Relaxed surfaces of GeCuAsTe (Pca21)

Miller indices refer to the conventional cell with roughly a = 7.1 Å, b = 8.2 Å, c = 6.7 Å. A slab's termination, or an adsorbate's site, needn't be the most stable one. Unless it was free, the lattice is the bulk crystal's, which may come from another functional.

A (010) slab (8 As, 8 Cu, 8 Ge and 8 Te atoms), relaxed in r2SCAN:
32
Lattice="6.7263 0 0 0 7.0213 0 0 0 28.6222" pbc="T T F"
Te 2.572 0.382 6.999
Te 5.935 3.129 6.999
Cu 0.207 0.904 7.64
Cu 3.57 2.606 7.64
As 2.479 4.055 9.095
As 5.842 6.477 9.095
Ge 6.67 4.134 9.267
Ge 3.307 6.398 9.267
Ge 6.681 0.633 11.104
Ge 3.318 2.877 11.104
As 2.476 0.55 11.29
As 5.839 2.96 11.29
Cu 6.691 4.084 13.158
Cu 3.328 6.448 13.158
Te 2.503 4.032 13.281
Te 5.866 6.5 13.281
Te 2.503 0.522 15.341
Te 5.866 2.989 15.341
Cu 6.691 0.573 15.464
Cu 3.328 2.937 15.464
As 2.476 4.061 17.332
As 5.839 6.471 17.332
Ge 6.681 4.144 17.518
Ge 3.318 6.388 17.518
Ge 6.67 0.623 19.355
Ge 3.307 2.888 19.355
As 2.479 0.544 19.527
As 5.842 2.966 19.527
Cu 0.207 4.415 20.982
Cu 3.57 6.117 20.982
Te 2.572 3.892 21.623
Te 5.935 6.64 21.623

A (100) slab (8 As, 8 Cu, 8 Ge and 8 Te atoms), relaxed in r2SCAN:
32
Lattice="6.7263 0 0 0 8.232 0 0 0 26.0679" pbc="T T F"
Te 6.06 2.957 7.106
As 5.835 7.149 7.152
Cu 3.691 2.773 7.785
Te 2.38 4.902 8.014
Cu 6.613 5.217 8.261
Ge 3.78 7 8.314
Ge 6.658 0.808 8.447
As 2.498 0.882 8.412
Cu 3.322 5.478 10.407
Ge 3.321 1.099 10.714
Te 5.869 5.195 10.722
As 5.862 1.189 10.791
Te 2.537 3.337 11.784
As 2.475 7.257 11.812
Cu 0.004 3.087 11.881
Ge 6.662 7.373 11.915
Cu 3.367 3.087 14.187
Ge 3.299 7.373 14.153
Te 5.9 3.337 14.284
As 5.838 7.257 14.256
As 2.499 1.189 15.277
Te 2.506 5.195 15.346
Ge 6.684 1.099 15.354
Cu 6.685 5.478 15.661
Ge 3.294 0.808 17.621
As 5.861 0.882 17.656
Cu 3.249 5.217 17.807
Ge 0.417 7 17.754
Te 5.743 4.902 18.054
Cu 0.328 2.773 18.283
As 2.472 7.149 18.916
Te 2.697 2.957 18.962

A (001) slab (8 As, 8 Cu, 8 Ge and 8 Te atoms), relaxed in r2SCAN with the first 16 atoms held:
32
Lattice="7.0213 0 0 0 8.232 0 0 0 25.1921" pbc="T T F"
As 2.962 1.109 10.493
Te 6.506 3.065 10.514
Te 2.995 5.167 10.514
As 6.472 7.123 10.493
Ge 0.638 0.892 11.336
Cu 4.086 2.982 11.336
Cu 0.575 5.25 11.336
Ge 4.149 7.34 11.336
As 0.549 1.109 13.856
Te 4.026 3.065 13.877
Te 0.516 5.167 13.877
As 4.06 7.123 13.856
Ge 2.873 0.892 14.699
Cu 6.446 2.982 14.699
Cu 2.936 5.25 14.699
Ge 6.383 7.34 14.699
As 0.466 1.064 7.112
Te 3.932 3.043 7.066
Te 0.422 5.189 7.066
As 3.977 7.168 7.112
Cu 6.335 2.977 7.941
Cu 2.825 5.255 7.941
Ge 2.758 0.869 7.989
Ge 6.269 7.363 7.989
As 2.952 0.945 17.155
As 6.463 7.287 17.155
Te 6.637 3.014 17.263
Te 3.126 5.218 17.263
Cu 4.144 2.928 17.387
Cu 0.633 5.305 17.387
Ge 0.75 0.828 18.378
Ge 4.26 7.404 18.378
